Relaxed structures from a DFT study of a Ga dangling bond (backed by two As and one O) near the interface of Al2O3 on cation-terminated In0.5Ga0.5As(001)

They can include metastable forms and reference structures, such as a clean host or a free molecule. Learned potentials proposed many of the starting structures, and made any amorphous part.

A reaction's end (Al58As48Ga28H3In28O98, net moment 1 μB), relaxed in r2SCAN:
263
Lattice="11.849 0 0 0 11.7451 0 0.4268 0.5867 31.418" pbc="T T T"
In 6.555 5.616 0.023
In 0.467 0.107 0.069
Ga 9.114 3.132 0.107
O 7.903 10.602 0.137
Ga 2.681 3.313 0.247
In 11.448 6.605 0.282
In 6.153 0.064 0.462
Ga 2.921 9.169 0.869
Ga 8.996 9.276 0.859
As 4.399 4.749 1.504
As 7.666 1.816 1.658
As 10.275 4.71 1.661
As 7.55 7.471 1.74
As 1.697 1.665 1.82
As 1.563 7.465 1.832
As 10.567 10.781 1.89
As 4.442 10.63 2.004
In 0.07 3.216 3.117
In 5.937 3.276 3.065
Ga 9.036 0.367 3.22
Ga 3.123 6.076 3.182
Ga 8.9 6.078 3.234
In 6.019 8.963 3.28
In 0.102 9.115 3.315
Ga 3.026 0.351 3.387
As 1.714 4.631 4.623
As 7.657 10.539 4.613
As 4.484 1.8 4.703
As 10.329 1.837 4.701
As 7.539 4.632 4.677
As 4.354 7.586 4.717
As 10.316 7.571 4.662
As 1.709 10.548 4.781
In 6.058 0.246 6.114
In 11.909 0.308 6.148
Ga 3.061 3.213 6.143
In 0.119 6.125 6.092
Ga 8.979 9.072 6.114
Ga 8.941 3.229 6.162
In 5.996 6.135 6.157
Ga 3.05 9.077 6.208
As 7.611 1.73 7.617
As 1.693 1.752 7.608
As 4.407 4.664 7.624
As 10.352 4.682 7.584
As 1.668 7.597 7.617
As 7.606 7.628 7.595
As 10.328 10.539 7.592
As 4.443 10.553 7.61
Ga 8.996 6.155 9.029
Ga 3.059 0.27 9.054
Ga 8.978 0.26 9.064
In 6.007 3.193 9.087
In 11.933 3.212 9.072
Ga 3.04 6.131 9.057
In 6.016 9.084 9.087
In 11.905 9.065 9.072
As 4.408 1.723 10.547
As 10.35 1.721 10.538
As 1.671 4.7 10.537
As 7.645 4.69 10.501
As 4.418 7.571 10.521
As 1.666 10.549 10.507
As 7.617 10.552 10.542
As 10.333 7.578 10.555
Ga 3.014 9.038 11.916
In 6.056 0.303 12.011
In 11.944 0.259 12.023
Ga 3.035 3.224 11.962
Ga 8.991 3.22 11.97
In 6.065 6.145 11.989
Ga 8.948 9.044 11.986
In 11.938 6.133 12.051
As 4.398 10.489 13.324
As 4.483 4.632 13.415
As 10.302 10.504 13.447
As 1.658 1.813 13.463
As 7.641 1.816 13.474
As 10.354 4.63 13.522
As 1.696 7.625 13.501
As 7.605 7.607 13.53
Ga 3.075 11.991 14.714
Ga 3.176 6.141 14.831
Ga 8.994 0.295 14.877
In 5.945 9.127 14.904
In 11.905 9.094 14.945
In 5.984 3.184 15.005
Ga 8.896 6.012 14.96
In 11.821 3.095 15.075
As 1.962 4.479 16.22
As 1.623 10.727 16.231
As 4.56 1.383 16.307
As 7.397 10.818 16.278
As 4.446 7.583 16.436
As 10.187 7.667 16.395
As 7.646 4.53 16.549
As 10.356 1.501 16.569
H 10.856 6.91 17.516
Ga 2.822 9.087 17.501
Ga 8.667 9.238 17.514
Ga 3.145 2.755 17.619
In 6.435 6.477 17.775
Ga 8.868 2.797 18.015
In 0.47 0.431 18.122
O 1.484 7.881 18.177
In 6.077 0.377 18.328
In 1.646 5.838 18.289
O 7.375 8.198 18.423
O 1.637 2.151 18.609
O 7.843 1.479 18.956
O 4.335 3.349 18.952
H 9.63 3.678 19.041
O 2.687 10.004 19.132
O 8.691 10.224 19.177
O 4.291 0.711 19.616
O 3.384 6.025 19.561
Al 1.139 8.662 19.717
O 5.663 10.245 19.679
O 0.812 4.677 19.816
Al 4.651 4.828 19.807
O 6.074 5.884 19.8
Al 7.178 9.331 19.79
O 11.355 9.325 19.81
Al 1.188 2.973 20.109
Al 3.955 10.779 20.132
O 11.684 11.755 20.05
Al 10.164 10.7 20.156
Al 4.392 2.246 20.607
O 12.023 7.173 20.644
Al 8.031 1.491 20.769
O 11.493 2.544 20.823
O 6.292 2.222 20.914
O 2.389 8.355 20.974
O 9.598 0.551 21.145
O 2.638 2.946 21.118
Al 3.173 6.845 21.098
O 7.218 8.25 21.225
Al 0.509 5.611 21.271
O 4.787 4.052 21.393
Al 6.26 6.732 21.384
Al 10.981 8.445 21.421
O 8.585 3.129 21.514
O 9.578 9.674 21.517
Al 11.44 0.89 21.68
O 3.215 10.662 21.829
Al 10.321 3.335 21.939
Al 6.76 3.696 21.935
O 7.361 11.924 21.922
O 2.189 5.676 22.025
O 4.628 6.933 22.03
O 4.332 1.233 22.201
O 10.975 4.981 22.19
O 1.275 0.959 22.415
O 6.98 5.45 22.371
Al 3.108 4.087 22.472
O 9.895 7.45 22.48
Al 8.482 8.611 22.544
O 0.377 9.173 22.513
Al 2.2 9.293 22.483
Al 6.012 1.09 22.63
Al 9.005 11.486 22.819
Al 2.901 12.139 22.842
O 10.88 11.504 23.103
O 11.037 2.361 23.247
O 6.544 2.704 23.378
Al 10.299 6.072 23.489
O 1.628 3.776 23.622
O 2.906 8.112 23.647
O 4.195 4.754 23.732
O 8.541 9.995 23.736
Al 1.075 2.089 23.817
O 8.847 1.187 23.946
Al 3.828 6.564 23.87
O 7.62 7.7 23.856
Al 11.856 10.292 23.862
Al 7.303 5.999 24.065
O 1.839 10.362 24.109
O 8.989 5.191 24.241
O 6.19 0.462 24.388
O 2.826 1.322 24.378
O 11.782 6.386 24.43
Al 7.35 1.781 24.624
Al 1.201 5.128 24.749
O 5.314 6.815 24.767
Al 10.336 1.665 24.886
Al 8.185 8.942 25.14
Al 2.431 8.994 25.118
O 12.115 1.449 25.238
O 11.049 9.562 25.243
Al 5.087 4.628 25.265
O 6.842 4.783 25.257
O 2.65 5.957 25.272
O 6.37 9.541 25.421
O 9.497 7.568 25.566
Al 8.578 4.137 25.713
Al 11.429 7.784 25.721
O 10.268 3.351 25.777
Al 3.722 1.459 25.904
Al 5.419 8.158 25.934
Al 6.096 11.223 25.863
O 4.675 3.009 25.983
O 7.856 2.523 26.086
O 1.27 8.316 26.225
O 3.751 8.758 26.237
O 1.06 4.305 26.319
O 9.768 12.234 26.264
O 4.589 11.791 26.55
O 8.612 9.694 26.727
Al 10.303 10.505 26.715
Al 0.762 1.044 26.85
O 4.564 5.345 26.915
Al 2.649 5.099 27.04
O 2.417 1.485 27.136
Al 11.439 3.658 27.096
Al 9.406 6.644 27.068
O 11.171 6.561 27.053
O 6.609 7.458 27.096
O 12.118 11.17 27.069
O 6.966 12.049 27.207
O 8.764 5.029 27.261
Al 8.486 1.261 27.369
Al 2.622 8.09 27.614
Al 4.89 3.649 27.755
O 11.567 2.062 27.871
O 1.943 6.446 27.996
Al 5.634 6.317 28.141
Al 7.651 8.82 28.062
O 3.135 3.8 28.218
O 10.843 9.44 28.217
O 4.194 7.546 28.408
Al 5.439 12.089 28.369
O 4.939 2.077 28.483
O 8.849 2.644 28.545
O 6.307 4.596 28.478
Al 12.131 6.196 28.459
O 8.89 7.45 28.482
O 6.073 9.695 28.451
Al 12.228 10.41 28.631
Al 8.054 4.2 28.726
O 11.767 4.486 28.692
O 1.976 9.516 28.697
Al 3.105 1.942 28.775
O 9.258 12.024 28.809
Al 10.563 1.413 29.229
O 3.733 11.889 29.155
Al 5.209 8.55 29.445
Al 10.016 8.464 29.475
O 8.455 9.485 29.542
O 11.454 7.177 29.686
O 11.759 11.768 29.722
O 6.209 7.103 29.75
Al 3.039 10.463 29.774
Al 8.1 11.147 29.799
O 6.544 12.014 29.836
O 1.734 2.121 29.917
Al 0.654 3.527 30.029
O 8.361 4.737 30.429
O 10.91 2.668 30.575
O 4.189 9.365 30.593
H 4.136 3.239 30.689
O 1.508 4.649 31.063
O 10.484 8.812 31.189
O 2.145 10.772 31.253

A reaction's end (Al58As48Ga28H3In28O98, net moment 1 μB), relaxed in r2SCAN:
263
Lattice="11.849 0 0 0 11.7451 0 0.4268 0.5867 31.418" pbc="T T T"
In 6.541 5.632 0.022
In 0.474 0.114 0.063
Ga 9.109 3.137 0.103
O 7.895 10.6 0.13
Ga 2.676 3.313 0.242
In 11.444 6.612 0.276
In 6.15 0.068 0.456
Ga 2.926 9.176 0.864
Ga 8.992 9.282 0.853
As 4.401 4.745 1.517
As 7.667 1.816 1.663
As 10.276 4.716 1.663
As 7.553 7.473 1.748
As 1.699 1.671 1.828
As 1.566 7.472 1.833
As 10.568 10.783 1.89
As 4.444 10.637 2.009
In 0.073 3.226 3.124
In 5.945 3.277 3.082
Ga 9.043 0.373 3.229
Ga 3.128 6.089 3.192
Ga 8.906 6.082 3.247
In 6.024 8.971 3.287
In 0.105 9.121 3.323
Ga 3.029 0.357 3.398
As 1.715 4.642 4.637
As 7.662 10.548 4.629
As 4.486 1.806 4.722
As 10.335 1.847 4.717
As 7.545 4.638 4.697
As 4.36 7.599 4.734
As 10.321 7.578 4.68
As 1.711 10.556 4.797
In 6.063 0.254 6.137
In 0.123 6.134 6.121
Ga 8.985 9.083 6.137
In 11.916 0.32 6.169
Ga 3.066 3.227 6.163
Ga 8.949 3.237 6.185
In 6.003 6.147 6.176
Ga 3.055 9.089 6.231
As 7.619 1.738 7.645
As 1.698 1.765 7.633
As 4.411 4.682 7.647
As 10.352 4.692 7.619
As 1.679 7.608 7.646
As 7.61 7.639 7.622
As 4.448 10.565 7.641
As 10.333 10.555 7.616
Ga 3.065 0.288 9.088
Ga 8.987 0.273 9.1
In 6.02 3.216 9.108
In 11.938 3.22 9.11
Ga 3.053 6.147 9.098
Ga 8.994 6.169 9.07
In 6.019 9.09 9.124
In 11.919 9.087 9.096
As 1.674 10.568 10.541
As 10.355 1.731 10.58
As 4.421 1.752 10.571
As 1.675 4.717 10.569
As 7.634 4.711 10.55
As 4.429 7.583 10.573
As 10.35 7.596 10.575
As 7.627 10.559 10.577
In 6.064 0.324 12.04
Ga 3.047 3.245 11.997
Ga 9.002 3.247 12.012
Ga 3.016 9.057 11.964
Ga 8.973 9.058 12.019
In 11.95 0.267 12.072
In 6.057 6.153 12.076
In 11.947 6.156 12.093
As 4.406 10.52 13.354
As 1.669 1.836 13.479
As 7.646 1.837 13.503
As 4.432 4.664 13.496
As 1.677 7.665 13.549
As 10.328 10.494 13.49
As 10.367 4.656 13.557
As 7.663 7.611 13.565
Ga 3.088 0.291 14.739
Ga 9.009 0.306 14.888
Ga 3.066 6.139 14.925
In 5.999 9.155 14.892
In 6.004 3.225 15.039
In 11.943 3.226 15.109
Ga 9.027 6.102 15.059
In 11.818 9.011 15.066
As 1.626 10.719 16.201
As 4.512 1.484 16.328
As 7.474 10.779 16.3
As 4.499 7.585 16.375
As 10.408 1.578 16.512
As 1.787 4.722 16.479
As 7.687 4.594 16.558
As 10.394 7.46 16.682
Ga 2.904 9.073 17.408
Ga 8.767 9.13 17.5
Ga 3.081 2.918 17.621
In 6.409 6.473 17.789
In 0.459 0.475 18.032
Ga 8.88 2.78 18.068
O 1.535 8.016 18.15
In 6.065 0.372 18.278
In 0.516 6.198 18.292
O 7.377 8.188 18.383
O 1.632 2.138 18.579
O 7.846 1.429 18.937
O 4.348 3.339 18.938
O 2.812 10.039 19.091
O 8.761 10.173 19.129
O 3.37 6.027 19.509
O 4.329 0.707 19.603
Al 1.364 8.989 19.592
H 8.99 5.473 19.659
O 5.726 10.25 19.677
O 0.73 4.638 19.758
Al 4.588 4.849 19.778
O 6.071 5.85 19.783
Al 7.231 9.311 19.759
O 11.515 9.35 19.835
H 9.328 6.047 19.995
O 11.679 11.777 19.961
Al 1.167 2.97 20.063
Al 10.209 10.655 20.13
Al 4.044 10.793 20.15
O 11.829 6.983 20.478
Al 4.392 2.254 20.57
Al 8.027 1.462 20.752
O 11.476 2.516 20.802
O 6.295 2.206 20.896
Al 3.122 6.824 20.995
O 2.295 8.334 20.95
O 9.598 0.496 21.124
O 2.617 2.946 21.082
Al 0.488 5.528 21.247
O 7.223 8.222 21.193
Al 11.035 8.358 21.343
O 4.779 4.034 21.366
Al 6.224 6.724 21.354
O 9.619 9.558 21.422
O 8.596 3.107 21.463
Al 11.446 0.861 21.638
O 3.218 10.628 21.807
Al 10.319 3.297 21.936
Al 6.724 3.698 21.897
O 7.364 11.923 21.926
O 2.152 5.67 21.993
O 4.577 6.938 21.984
O 4.326 1.215 22.173
O 10.99 4.918 22.231
O 6.955 5.446 22.349
O 1.276 0.935 22.384
Al 3.096 4.086 22.433
O 9.923 7.398 22.466
Al 8.521 8.562 22.495
O 0.367 9.063 22.527
Al 2.184 9.257 22.474
Al 6.007 1.096 22.609
Al 9.007 11.493 22.811
Al 2.899 12.116 22.819
O 10.89 11.452 23.041
O 11.036 2.321 23.237
O 6.554 2.705 23.35
Al 10.309 6.036 23.488
O 1.632 3.752 23.605
O 2.908 8.105 23.637
O 4.188 4.753 23.693
O 8.574 9.967 23.675
Al 1.072 2.065 23.792
Al 3.833 6.563 23.801
O 7.63 7.688 23.829
Al 11.834 10.232 23.825
O 8.857 1.175 23.946
Al 7.301 5.988 24.037
O 1.818 10.338 24.075
O 8.979 5.174 24.231
O 6.188 0.469 24.376
O 2.822 1.292 24.359
O 11.782 6.364 24.439
Al 7.352 1.784 24.602
Al 1.211 5.109 24.729
O 5.306 6.808 24.734
Al 10.338 1.674 24.893
Al 8.196 8.937 25.098
Al 2.428 8.984 25.102
O 12.116 1.45 25.23
Al 5.065 4.655 25.241
O 6.827 4.786 25.245
O 11.044 9.552 25.239
O 2.659 5.94 25.252
O 6.374 9.543 25.389
O 9.495 7.559 25.553
Al 8.562 4.14 25.707
Al 11.428 7.768 25.707
O 10.262 3.354 25.776
Al 6.098 11.225 25.849
Al 3.719 1.462 25.883
Al 5.419 8.156 25.895
O 4.654 3.026 25.962
O 7.852 2.52 26.07
O 1.269 8.312 26.216
O 3.752 8.754 26.222
O 9.77 0.493 26.266
O 1.059 4.301 26.309
O 4.593 11.798 26.538
O 8.611 9.694 26.696
Al 10.305 10.502 26.7
Al 0.763 1.045 26.839
O 4.559 5.357 26.907
Al 2.645 5.102 27.021
O 2.418 1.488 27.123
Al 11.441 3.662 27.088
Al 9.399 6.646 27.057
O 11.163 6.562 27.053
O 6.592 7.469 27.083
O 12.118 11.171 27.062
O 6.968 12.046 27.201
O 8.75 5.034 27.255
Al 8.482 1.268 27.363
Al 2.622 8.092 27.602
Al 4.884 3.658 27.735
O 11.57 2.064 27.867
O 1.94 6.448 27.985
Al 7.646 8.832 28.036
Al 5.622 6.328 28.131
O 3.13 3.806 28.208
O 10.838 9.447 28.212
O 4.185 7.555 28.414
O 6.07 9.707 28.441
Al 5.436 12.095 28.354
O 4.938 2.084 28.465
O 8.831 2.655 28.539
O 6.294 4.607 28.476
Al 12.13 6.201 28.452
O 8.881 7.458 28.468
Al 12.227 10.413 28.622
Al 8.039 4.211 28.722
O 11.768 4.49 28.686
O 1.975 9.521 28.693
Al 3.104 1.949 28.758
O 9.254 12.038 28.812
O 3.731 11.896 29.146
Al 10.569 1.412 29.225
Al 5.209 8.562 29.435
Al 10.006 8.47 29.462
O 8.449 9.495 29.523
O 6.205 7.112 29.747
O 11.449 7.179 29.682
O 11.762 11.771 29.72
Al 3.039 10.47 29.766
Al 8.093 11.154 29.789
O 6.537 12.023 29.831
O 1.739 2.128 29.916
Al 0.655 3.532 30.021
O 8.344 4.745 30.435
O 10.907 2.674 30.57
O 4.194 9.378 30.59
H 4.144 3.255 30.689
O 1.504 4.651 31.066
O 10.473 8.815 31.181
O 2.15 10.779 31.251

A reaction's end (Al58As48Ga28H3In28O98, net moment 1 μB), relaxed in r2SCAN:
263
Lattice="11.849 0 0 0 11.7451 0 0.4268 0.5867 31.418" pbc="T T T"
In 6.535 5.63 0.028
In 0.467 0.108 0.074
Ga 9.101 3.133 0.11
O 7.882 10.594 0.143
Ga 2.669 3.309 0.249
In 11.435 6.609 0.283
In 6.139 0.066 0.465
Ga 2.919 9.172 0.874
Ga 8.983 9.278 0.862
As 4.391 4.747 1.517
As 7.656 1.815 1.665
As 10.265 4.714 1.667
As 1.689 1.669 1.833
As 1.556 7.469 1.838
As 7.542 7.471 1.751
As 10.556 10.784 1.894
As 4.433 10.636 2.016
In 0.062 3.225 3.124
In 5.933 3.278 3.08
Ga 9.031 0.374 3.23
Ga 3.119 6.087 3.192
Ga 8.893 6.08 3.247
In 6.012 8.969 3.288
In 0.095 9.121 3.322
Ga 3.018 0.356 3.401
As 1.705 4.641 4.632
As 7.649 10.548 4.624
As 4.474 1.809 4.718
As 10.322 1.848 4.716
As 7.531 4.638 4.694
As 4.347 7.6 4.733
As 10.306 7.581 4.672
As 1.698 10.556 4.796
In 6.05 0.256 6.127
In 0.11 6.137 6.104
Ga 8.972 9.085 6.128
In 11.902 0.322 6.165
Ga 3.054 3.227 6.157
Ga 8.935 3.24 6.182
In 5.99 6.147 6.172
Ga 3.042 9.091 6.227
As 7.602 1.74 7.635
As 1.685 1.768 7.625
As 4.395 4.683 7.639
As 10.343 4.701 7.603
As 1.657 7.611 7.632
As 7.598 7.643 7.612
As 4.434 10.571 7.63
As 10.317 10.557 7.608
Ga 3.05 0.291 9.078
Ga 8.97 0.276 9.087
In 6.005 3.218 9.099
In 11.923 3.228 9.092
Ga 3.029 6.15 9.078
Ga 8.987 6.176 9.054
In 6.005 9.096 9.108
In 11.902 9.09 9.085
As 7.633 4.714 10.523
As 4.4 7.591 10.54
As 1.657 10.571 10.527
As 10.336 1.742 10.555
As 4.403 1.755 10.561
As 1.658 4.721 10.556
As 10.333 7.606 10.572
As 7.609 10.563 10.564
Ga 2.998 9.057 11.945
In 6.046 0.326 12.027
In 11.933 0.284 12.041
Ga 3.029 3.25 11.985
Ga 8.988 3.251 11.993
In 6.043 6.165 12.015
Ga 8.956 9.07 12.013
In 11.932 6.161 12.08
As 4.379 10.524 13.336
As 4.451 4.667 13.447
As 1.645 1.844 13.466
As 7.629 1.846 13.482
As 10.35 4.659 13.542
As 7.608 7.625 13.53
As 1.679 7.654 13.537
As 10.307 10.529 13.47
Ga 3.07 0.3 14.724
Ga 8.988 0.326 14.879
Ga 3.111 6.137 14.892
In 5.97 9.174 14.885
In 5.963 3.209 15.016
Ga 8.953 6.094 14.994
In 11.844 9.063 15.011
In 11.914 3.221 15.108
As 1.615 10.747 16.205
As 4.524 1.442 16.325
As 7.411 10.841 16.287
As 1.902 4.62 16.397
As 4.488 7.604 16.381
As 10.365 1.59 16.512
As 7.646 4.569 16.524
As 10.258 7.587 16.528
Ga 2.9 9.117 17.426
Ga 8.684 9.205 17.472
Ga 3.097 2.841 17.626
H 11.116 6.573 17.624
In 6.413 6.473 17.775
In 0.425 0.487 18.044
Ga 8.881 2.836 18.018
O 1.557 8.029 18.146
In 6.086 0.407 18.306
In 1.027 6.013 18.413
O 7.358 8.197 18.385
O 1.631 2.12 18.618
O 7.862 1.506 18.938
O 4.318 3.351 18.953
H 9.632 3.727 19.039
O 2.781 10.075 19.103
O 8.73 10.189 19.134
O 3.237 6.007 19.546
O 4.343 0.723 19.615
Al 1.341 8.963 19.611
O 5.716 10.26 19.685
Al 4.53 4.861 19.793
O 5.983 5.9 19.767
Al 7.213 9.31 19.771
O 11.482 9.307 19.829
O 0.801 4.573 19.924
O 11.678 11.737 19.972
Al 1.189 2.899 20.144
Al 10.197 10.624 20.131
Al 4.033 10.807 20.158
Al 4.408 2.261 20.597
O 11.972 7.006 20.628
Al 8.041 1.477 20.757
O 11.477 2.469 20.846
O 6.301 2.223 20.904
O 2.347 8.381 20.959
O 9.596 0.483 21.129
O 2.646 2.891 21.144
Al 3.088 6.837 21.058
O 7.213 8.215 21.2
O 4.767 4.05 21.373
Al 0.506 5.513 21.359
Al 6.208 6.724 21.358
Al 11.05 8.343 21.375
O 9.614 9.546 21.433
O 8.595 3.096 21.516
Al 11.437 0.819 21.649
O 3.226 10.651 21.827
Al 6.748 3.691 21.921
O 7.365 11.927 21.924
Al 10.322 3.277 21.966
O 4.57 6.922 21.992
O 2.188 5.671 22.094
O 4.346 1.216 22.193
O 10.97 4.902 22.274
O 6.954 5.446 22.347
O 1.264 0.914 22.407
Al 3.11 4.061 22.475
O 9.919 7.396 22.488
Al 8.516 8.555 22.503
O 0.378 9.102 22.533
Al 2.195 9.281 22.493
Al 6.018 1.088 22.629
Al 8.999 11.487 22.819
Al 2.907 12.137 22.829
O 10.877 11.447 23.062
O 11.032 2.32 23.281
O 6.551 2.7 23.372
Al 10.289 6.035 23.516
O 1.619 3.739 23.623
O 2.908 8.103 23.647
O 4.199 4.727 23.725
O 8.561 9.963 23.682
Al 1.05 2.054 23.811
Al 3.811 6.538 23.817
O 7.621 7.684 23.838
Al 11.841 10.243 23.848
O 8.851 1.164 23.964
Al 7.277 5.987 24.05
O 1.824 10.338 24.108
O 8.959 5.174 24.253
O 6.191 0.459 24.391
O 2.82 1.301 24.371
O 11.776 6.358 24.453
Al 7.35 1.777 24.623
Al 1.2 5.099 24.745
O 5.299 6.8 24.734
Al 10.33 1.666 24.915
Al 8.189 8.933 25.105
Al 2.426 8.973 25.117
O 12.109 1.43 25.253
Al 5.064 4.634 25.268
O 6.819 4.78 25.263
O 2.651 5.929 25.264
O 11.04 9.55 25.252
O 6.367 9.536 25.399
O 9.492 7.555 25.56
Al 8.553 4.136 25.723
Al 11.424 7.765 25.719
O 10.252 3.348 25.798
Al 3.711 1.454 25.899
Al 5.412 8.146 25.896
Al 6.093 11.216 25.864
O 4.654 3.011 25.989
O 7.844 2.516 26.09
O 1.265 8.303 26.23
O 3.748 8.738 26.238
O 1.052 4.292 26.325
O 9.761 12.232 26.287
O 4.586 11.79 26.55
O 8.602 9.688 26.705
Al 10.297 10.495 26.713
Al 0.757 1.034 26.862
O 4.549 5.348 26.922
Al 2.637 5.092 27.037
O 2.411 1.479 27.139
Al 11.433 3.653 27.105
Al 9.391 6.642 27.065
O 11.155 6.557 27.063
O 6.58 7.461 27.091
O 12.111 11.161 27.081
O 6.96 12.04 27.217
O 8.739 5.031 27.27
Al 8.473 1.264 27.383
Al 2.615 8.081 27.617
Al 4.876 3.649 27.759
O 11.563 2.057 27.886
O 1.931 6.438 27.998
Al 7.634 8.825 28.044
Al 5.612 6.323 28.143
O 3.122 3.797 28.225
O 10.826 9.44 28.224
O 4.174 7.544 28.434
O 6.058 9.703 28.447
Al 5.427 12.085 28.367
O 4.93 2.075 28.489
O 6.284 4.602 28.493
Al 12.12 6.194 28.463
O 8.87 7.453 28.475
O 8.82 2.652 28.557
Al 12.217 10.401 28.639
Al 8.031 4.208 28.735
O 11.758 4.484 28.701
O 1.965 9.508 28.707
Al 3.096 1.939 28.774
O 9.244 12.034 28.831
Al 10.563 1.402 29.242
O 3.72 11.886 29.157
Al 5.201 8.557 29.446
Al 9.994 8.463 29.472
O 8.436 9.487 29.534
O 11.437 7.173 29.691
O 11.754 11.761 29.735
O 6.204 7.111 29.754
Al 3.029 10.46 29.778
Al 8.082 11.146 29.803
O 6.525 12.012 29.844
O 1.73 2.121 29.929
Al 0.646 3.526 30.033
O 8.338 4.745 30.446
O 10.899 2.668 30.584
O 4.187 9.373 30.601
H 4.137 3.247 30.7
O 1.496 4.646 31.075
O 10.464 8.811 31.189
O 2.14 10.772 31.261
